Relaxed surfaces of HfPd5Tl2 (I4/mmm)

Miller indices refer to the conventional cell with roughly a = 4.0 Å, c = 18.9 Å. A slab's termination, or an adsorbate's site, needn't be the most stable one. Unless it was free, the lattice is the bulk crystal's, which may come from another functional.

A (001) slab (1 Hf, 5 Pd and 2 Tl atoms), relaxed in RPBE:
8
Lattice="4.0681 0 0 0 4.0681 0 0 0 23.1248" pbc="T T F"
Tl 0 0 7.497
Pd 2.034 0 9.606
Pd 0 2.034 9.606
Hf 0 0 11.562
Pd 2.034 2.034 11.562
Pd 2.034 0 13.519
Pd 0 2.034 13.519
Tl 0 0 15.628

A (001) slab with H added as an adsorbate (1 H, 2 Hf, 10 Pd and 4 Tl atoms), relaxed in RPBE with the first 10 atoms held:
17
Lattice="4.0681 4.0681 0 -4.0681 4.0681 0 0 0 23.1248" pbc="T T F"
Tl 0 0 6.247
Tl 0 4.068 6.247
Pd 0 2.034 8.356
Pd -2.034 4.068 8.356
Pd 2.034 4.068 8.356
Pd 0 6.102 8.356
Hf 0 0 10.312
Pd -2.034 2.034 10.312
Pd 2.034 2.034 10.312
Hf 0 4.068 10.312
Pd -0.002 2.034 12.314
Pd -2.034 4.066 12.314
Pd 2.034 4.07 12.314
Pd 0.002 6.102 12.314
H -2.034 2.034 12.496
Tl 0 0 14.518
Tl 0 4.068 14.518

A (001) slab with H added as an adsorbate (1 H, 2 Hf, 10 Pd and 4 Tl atoms), relaxed in RPBE with the first 10 atoms held:
17
Lattice="4.0681 4.0681 0 -4.0681 4.0681 0 0 0 23.1248" pbc="T T F"
Tl 0 0 6.247
Tl 0 4.068 6.247
Pd 0 2.034 8.356
Pd -2.034 4.068 8.356
Pd 2.034 4.068 8.356
Pd 0 6.102 8.356
Hf 0 0 10.312
Pd -2.034 2.034 10.312
Pd 2.034 2.034 10.312
Hf 0 4.068 10.312
Pd -2.034 4.068 12.248
Pd 2.034 4.068 12.248
Pd 0 6.102 12.244
Pd 0 2.034 12.325
H 0 2.034 14.034
Tl 0 4.297 14.53
Tl 0 7.907 14.53

A (001) slab with CO added as an adsorbate (1 C, 2 Hf, 1 O, 10 Pd and 4 Tl atoms), relaxed in RPBE with the first 10 atoms held:
18
Lattice="4.0681 4.0681 0 -4.0681 4.0681 0 0 0 23.1248" pbc="T T F"
Tl 0 0 6.247
Tl 0 4.068 6.247
Pd 0 2.034 8.356
Pd -2.034 4.068 8.356
Pd 2.034 4.068 8.356
Pd 0 6.102 8.356
Hf 0 0 10.312
Pd -2.034 2.034 10.312
Pd 2.034 2.034 10.312
Hf 0 4.068 10.312
Pd -0.032 2.034 12.331
Pd -2.034 4.035 12.33
Pd 2.034 4.101 12.33
Pd 0.033 6.102 12.33
C -2.035 2.034 13.333
O 2.032 6.102 14.606
Tl -4.063 4.069 14.807
Tl 0.005 4.067 14.807

A (001) slab with CO added as an adsorbate (1 C, 2 Hf, 1 O, 10 Pd and 4 Tl atoms), relaxed in RPBE with the first 10 atoms held:
18
Lattice="4.0681 4.0681 0 -4.0681 4.0681 0 0 0 23.1248" pbc="T T F"
Tl 0 0 6.247
Tl 0 4.068 6.247
Pd 0 2.034 8.356
Pd -2.034 4.068 8.356
Pd 2.034 4.068 8.356
Pd 0 6.102 8.356
Hf 0 0 10.312
Pd -2.034 2.034 10.312
Pd 2.034 2.034 10.312
Hf 0 4.068 10.312
Pd 2.03 4.082 12.244
Pd 0.015 6.099 12.244
Pd 0.049 2.116 12.397
Pd -1.953 4.12 12.398
C -0.957 3.113 13.853
Tl 3.944 3.949 14.383
O -1.097 2.979 15.05
Tl 0.954 5.032 15.363

A (001) slab (2 Hf, 10 Pd and 4 Tl atoms), relaxed in RPBE with the first 10 atoms held:
16
Lattice="4.0681 4.0681 0 -4.0681 4.0681 0 0 0 23.1248" pbc="T T F"
Tl 0 0 6.247
Tl 0 4.068 6.247
Pd 0 2.034 8.356
Pd -2.034 4.068 8.356
Pd 2.034 4.068 8.356
Pd 0 6.102 8.356
Hf 0 0 10.312
Pd -2.034 2.034 10.312
Pd 2.034 2.034 10.312
Hf 0 4.068 10.312
Pd -0.001 2.034 12.272
Pd -2.034 4.067 12.272
Pd 2.034 4.069 12.272
Pd 0.001 6.102 12.272
Tl -0.001 4.068 14.377
Tl 4.067 4.068 14.377
